Relaxed structures: Pnma YScO3(001) on Fd-3m Si(100)

2 cells of YScO3(001) on 6 of Si(100), with [010] along [011]; the film is strained by +0.8% and −2.6% in the plane and +0.8% along its normal. The learned potential PET-MAD placed the film on the substrate, for up to three pairs of terminations. DFT then relaxed up to 6 Å on each side of the interface, with the rest of the substrate held and the rest of the film rigid, and the same atoms of each slab alone.

The interface (12 H, 84 O, 28 Sc, 102 Si and 28 Y atoms), relaxed in r2SCAN+rVV10:
254
Lattice="7.6806 0 0 0 11.5209 0 0 0 56" pbc="T T F"
H 1.923 1.66 6.709
H 5.763 1.66 6.709
H 1.923 5.5 6.709
H 5.763 5.5 6.709
H 1.923 9.34 6.709
H 5.763 9.34 6.709
H 1.915 3.691 7.858
H 5.755 3.691 7.858
H 1.915 7.531 7.858
H 5.755 7.531 7.858
H 1.915 11.371 7.858
H 5.755 11.371 7.858
Si 1.92 2.223 8.082
Si 5.76 2.223 8.082
Si 1.92 6.063 8.082
Si 5.76 6.063 8.082
Si 1.92 9.904 8.082
Si 5.76 9.904 8.082
Si 3.839 1.896 9.373
Si 7.679 1.896 9.373
Si 3.839 5.736 9.373
Si 7.679 5.736 9.373
Si 3.839 9.576 9.373
Si 7.679 9.576 9.373
Si 0 3.818 10.73
Si 3.841 3.818 10.73
Si 0 7.658 10.73
Si 3.841 7.658 10.73
Si 0 11.498 10.73
Si 3.841 11.498 10.73
Si 1.92 0.002 12.086
Si 5.76 0.002 12.086
Si 1.92 3.842 12.086
Si 5.76 3.842 12.086
Si 1.92 7.683 12.086
Si 5.76 7.683 12.086
Si 1.92 1.92 13.441
Si 5.76 1.92 13.441
Si 1.92 5.76 13.441
Si 5.76 5.76 13.441
Si 1.92 9.601 13.441
Si 5.76 9.601 13.441
Si 0 1.92 14.798
Si 3.84 1.92 14.798
Si 0 5.76 14.798
Si 3.84 5.76 14.798
Si 0 9.601 14.798
Si 3.84 9.601 14.798
Si 0 0 16.156
Si 3.84 0 16.156
Si 0 3.84 16.156
Si 3.84 3.84 16.156
Si 0 7.681 16.156
Si 3.84 7.681 16.156
Si 1.92 0 17.514
Si 5.76 0 17.514
Si 1.92 3.84 17.514
Si 5.76 3.84 17.514
Si 1.92 7.681 17.514
Si 5.76 7.681 17.514
Si 1.92 1.92 18.872
Si 5.76 1.92 18.872
Si 1.92 5.76 18.872
Si 5.76 5.76 18.872
Si 1.92 9.601 18.872
Si 5.76 9.601 18.872
Si 0 1.92 20.229
Si 3.84 1.92 20.229
Si 0 5.76 20.229
Si 3.84 5.76 20.229
Si 0 9.601 20.229
Si 3.84 9.601 20.229
Si 0 0 21.587
Si 3.84 0 21.587
Si 0 3.84 21.587
Si 3.84 3.84 21.587
Si 0 7.681 21.587
Si 3.84 7.681 21.587
Si 1.92 0 22.945
Si 5.76 0 22.945
Si 1.92 3.84 22.945
Si 5.76 3.84 22.945
Si 1.92 7.681 22.945
Si 5.76 7.681 22.945
Si 1.92 1.92 24.303
Si 5.76 1.92 24.303
Si 1.92 5.76 24.303
Si 5.76 5.76 24.303
Si 1.92 9.601 24.303
Si 5.76 9.601 24.303
Si 3.84 5.661 25.612
Si 0 5.8 25.609
Si 3.84 1.838 25.667
Si 0 9.643 25.686
Si 3.84 9.704 25.666
Si 0 1.905 25.754
Si 3.84 7.666 26.763
Si 3.839 3.738 26.991
Si 0 3.944 26.983
Si -0.001 7.685 26.981
Si 3.839 0.03 27.244
Si 7.679 11.489 27.213
Si 2.004 7.624 28.19
Si 5.675 7.624 28.191
Si 1.923 3.922 28.335
Si 5.755 3.924 28.333
Si 1.904 0.014 28.685
Si 5.773 0.014 28.686
Si 2.66 9.405 29.525
Si 5.016 9.405 29.525
Si 2.594 5.828 29.571
Si 5.084 5.829 29.571
Si 1.265 2.111 29.695
Si 6.414 2.112 29.692
O 2.355 8.749 31.091
O 5.319 8.748 31.091
O 2.045 2.555 31.191
O 5.633 2.558 31.188
Y 7.677 7.503 31.518
O 7.678 4.531 31.638
O 7.677 9.689 31.865
Sc 1.914 4.669 32.032
Sc 5.762 4.671 32.033
Y 3.837 7.241 32.025
Y 3.843 1.486 32.09
Sc 1.824 10.38 32.259
Sc 5.85 10.379 32.259
Y 7.677 2.281 32.439
O 3.838 5.002 32.736
O 3.836 10.886 32.673
O 1.469 6.586 32.974
O 6.206 6.587 32.974
O 1.406 0.693 33.183
O 6.26 0.696 33.18
O 1.469 3.637 33.833
O 6.205 3.638 33.833
O 3.836 2.186 34.109
O 3.837 7.901 34.113
O 1.673 9.572 34.064
O 6.001 9.573 34.065
Y 7.678 5.096 34.74
Sc 1.895 7.635 34.78
Sc 5.778 7.635 34.783
Y 7.677 10.875 34.785
Sc 1.944 1.827 34.886
Sc 5.729 1.828 34.889
Y 3.838 4.383 34.884
Y 3.837 10.107 34.919
O 7.677 1.538 35.52
O 7.677 7.274 35.499
O 2.387 5.821 35.821
O 5.288 5.821 35.821
O 2.447 0.124 35.922
O 5.226 0.125 35.922
O 2.408 2.941 36.541
O 5.256 2.943 36.54
O 2.408 8.701 36.541
O 5.256 8.703 36.54
O 7.678 4.385 36.849
O 7.678 10.145 36.849
Y 3.834 1.476 37.479
Y 3.834 7.237 37.479
Y 0.002 2.213 37.642
Sc 1.919 4.724 37.562
Sc 5.759 4.725 37.562
Y 0.002 7.973 37.642
Sc 1.919 10.484 37.562
Sc 5.759 10.485 37.562
O 3.837 5.06 38.273
O 3.837 10.821 38.273
O 1.424 0.744 38.585
O 6.26 0.747 38.586
O 1.424 6.505 38.585
O 6.26 6.508 38.586
O 1.426 3.627 39.269
O 6.259 3.629 39.268
O 1.426 9.387 39.269
O 6.259 9.389 39.268
O 3.838 2.179 39.579
O 3.838 7.939 39.579
Y 0.004 5.094 40.21
Y 0.004 10.855 40.21
Sc 1.917 1.847 40.29
Sc 5.758 1.845 40.291
Sc 1.917 7.607 40.29
Sc 5.758 7.605 40.291
Y 3.835 4.357 40.371
Y 3.835 10.117 40.371
O 7.677 1.506 41.003
O 7.677 7.266 41.003
O 2.407 0.062 41.311
O 5.255 0.063 41.314
O 2.407 5.822 41.311
O 5.255 5.824 41.314
O 2.408 2.941 42
O 5.256 2.943 41.998
O 2.408 8.701 42
O 5.256 8.703 41.998
O 7.678 4.385 42.307
O 7.678 10.145 42.307
Y 3.834 1.476 42.938
Y 3.834 7.237 42.938
Sc 1.919 4.724 43.02
Sc 5.759 4.725 43.02
Sc 1.919 10.484 43.02
Sc 5.759 10.485 43.02
Y 0.002 2.213 43.1
Y 0.002 7.973 43.1
O 3.837 5.06 43.732
O 3.837 10.821 43.732
O 1.424 0.744 44.043
O 6.26 0.747 44.044
O 1.424 6.505 44.043
O 6.26 6.508 44.044
O 1.382 3.622 44.693
O 6.297 3.624 44.692
O 1.382 9.383 44.693
O 6.297 9.385 44.692
O 3.84 2.195 45.029
O 3.84 7.955 45.029
Y -0.001 5.155 45.586
Y -0.001 10.915 45.586
Sc 1.933 1.897 45.752
Sc 5.746 1.898 45.751
Sc 1.933 7.657 45.752
Sc 5.746 7.659 45.751
Y 3.838 4.363 45.887
Y 3.838 10.123 45.887
O 7.68 1.533 46.43
O 7.68 7.293 46.43
O 2.27 0.022 46.665
O 5.403 0.027 46.666
O 2.27 5.783 46.665
O 5.403 5.787 46.666
O 2.425 3.06 47.395
O 5.255 3.064 47.394
O 2.425 8.82 47.395
O 5.255 8.824 47.394
O 0 4.316 48.436
O 0 10.076 48.436
Y 0.002 2.094 48.519
Sc 1.952 4.963 48.47
Sc 5.731 4.965 48.468
Y 0.002 7.854 48.519
Sc 1.952 10.724 48.47
Sc 5.731 10.725 48.468
Y 3.843 1.653 48.566
Y 3.843 7.413 48.566
O 3.841 5.035 49.032
O 3.841 10.796 49.032
O 1.763 1.081 49.267
O 5.922 1.082 49.265
O 1.763 6.842 49.267
O 5.922 6.843 49.265

The strained slab of Pnma YScO3(001) alone (84 O, 28 Sc and 28 Y atoms), relaxed in r2SCAN+rVV10:
140
Lattice="7.6806 0 0 0 11.5209 0 0 0 32" pbc="T T F"
O 1.988 2.477 7.043
O 5.68 2.477 7.043
O 7.674 4.952 7.029
O 1.987 8.238 7.042
O 5.679 8.237 7.043
O 7.673 10.712 7.029
Y 7.673 1.353 7.481
Y 7.674 7.114 7.481
Y 3.833 1.469 7.784
Sc 1.83 4.338 7.803
Sc 5.838 4.338 7.804
Y 3.832 7.229 7.785
Sc 1.83 10.099 7.803
Sc 5.837 10.098 7.803
O 3.834 4.963 7.864
O 3.833 10.724 7.861
O 1.465 0.526 8.934
O 6.202 0.526 8.934
O 1.466 6.287 8.933
O 6.203 6.287 8.935
O 1.566 3.662 9.647
O 6.104 3.661 9.648
O 1.564 9.422 9.647
O 6.101 9.422 9.648
O 3.833 2.126 9.821
O 3.833 7.886 9.821
Sc 1.887 1.778 10.532
Sc 5.779 1.778 10.534
Y 7.675 5.048 10.471
Sc 1.887 7.539 10.532
Sc 5.779 7.538 10.534
Y 7.673 10.808 10.47
Y 3.834 4.286 10.674
Y 3.835 10.045 10.675
O 7.674 1.466 11.258
O 7.674 7.227 11.258
O 2.446 0.042 11.604
O 5.223 0.042 11.605
O 2.445 5.802 11.604
O 5.221 5.803 11.605
O 2.405 2.902 12.258
O 5.252 2.903 12.257
O 2.405 8.662 12.258
O 5.252 8.664 12.257
O 7.675 4.346 12.566
O 7.675 10.106 12.566
Y 3.831 1.437 13.196
Y 3.831 7.197 13.196
Sc 1.916 4.685 13.279
Sc 5.755 4.686 13.279
Sc 1.916 10.445 13.279
Sc 5.755 10.446 13.279
Y 7.679 2.174 13.359
Y 7.679 7.934 13.359
O 3.834 5.021 13.991
O 3.834 10.781 13.991
O 1.421 0.705 14.302
O 6.256 0.708 14.303
O 1.421 6.465 14.302
O 6.256 6.468 14.303
O 1.422 3.588 14.986
O 6.255 3.589 14.985
O 1.422 9.348 14.986
O 6.255 9.35 14.985
O 3.834 2.139 15.296
O 3.834 7.9 15.296
Y 0 5.055 15.927
Y 0 10.815 15.927
Sc 1.913 1.807 16.007
Sc 5.755 1.806 16.008
Sc 1.913 7.568 16.007
Sc 5.755 7.566 16.008
Y 3.831 4.318 16.088
Y 3.831 10.078 16.088
O 7.673 1.467 16.72
O 7.673 7.227 16.72
O 2.404 0.023 17.029
O 5.251 0.024 17.031
O 2.404 5.783 17.029
O 5.251 5.785 17.031
O 2.405 2.902 17.717
O 5.252 2.903 17.715
O 2.405 8.662 17.717
O 5.252 8.664 17.715
O 7.675 4.346 18.024
O 7.675 10.106 18.024
Y 3.831 1.437 18.655
Sc 1.916 4.685 18.737
Sc 5.755 4.686 18.737
Y 3.831 7.197 18.655
Sc 1.916 10.445 18.737
Sc 5.755 10.446 18.737
Y 7.679 2.174 18.817
Y 7.679 7.934 18.817
O 3.834 5.021 19.449
O 3.834 10.781 19.449
O 1.421 0.705 19.76
O 6.256 0.708 19.761
O 1.421 6.465 19.76
O 6.256 6.468 19.761
O 1.379 3.583 20.41
O 6.294 3.585 20.409
O 1.379 9.344 20.41
O 6.294 9.345 20.409
O 3.836 2.156 20.746
O 3.836 7.916 20.746
Y 7.677 5.115 21.303
Y 7.677 10.876 21.303
Sc 1.93 1.858 21.47
Sc 5.743 1.859 21.468
Sc 1.93 7.618 21.47
Sc 5.743 7.619 21.468
Y 3.835 4.324 21.605
Y 3.835 10.084 21.605
O 7.676 1.494 22.147
O 7.676 7.254 22.147
O 2.267 5.743 22.382
O 5.4 5.748 22.383
O 2.267 11.504 22.382
O 5.4 11.509 22.383
O 2.422 3.021 23.112
O 5.252 3.025 23.111
O 2.422 8.781 23.112
O 5.252 8.785 23.111
Y 7.679 2.055 24.236
O 7.678 4.277 24.153
Sc 1.948 4.924 24.187
Sc 5.728 4.925 24.185
Y 7.679 7.815 24.236
O 7.678 10.037 24.153
Sc 1.948 10.684 24.187
Sc 5.728 10.686 24.185
Y 3.84 1.614 24.283
Y 3.84 7.374 24.283
O 3.838 4.996 24.75
O 3.838 10.757 24.75
O 1.76 1.042 24.985
O 5.918 1.043 24.982
O 1.76 6.803 24.985
O 5.918 6.804 24.982
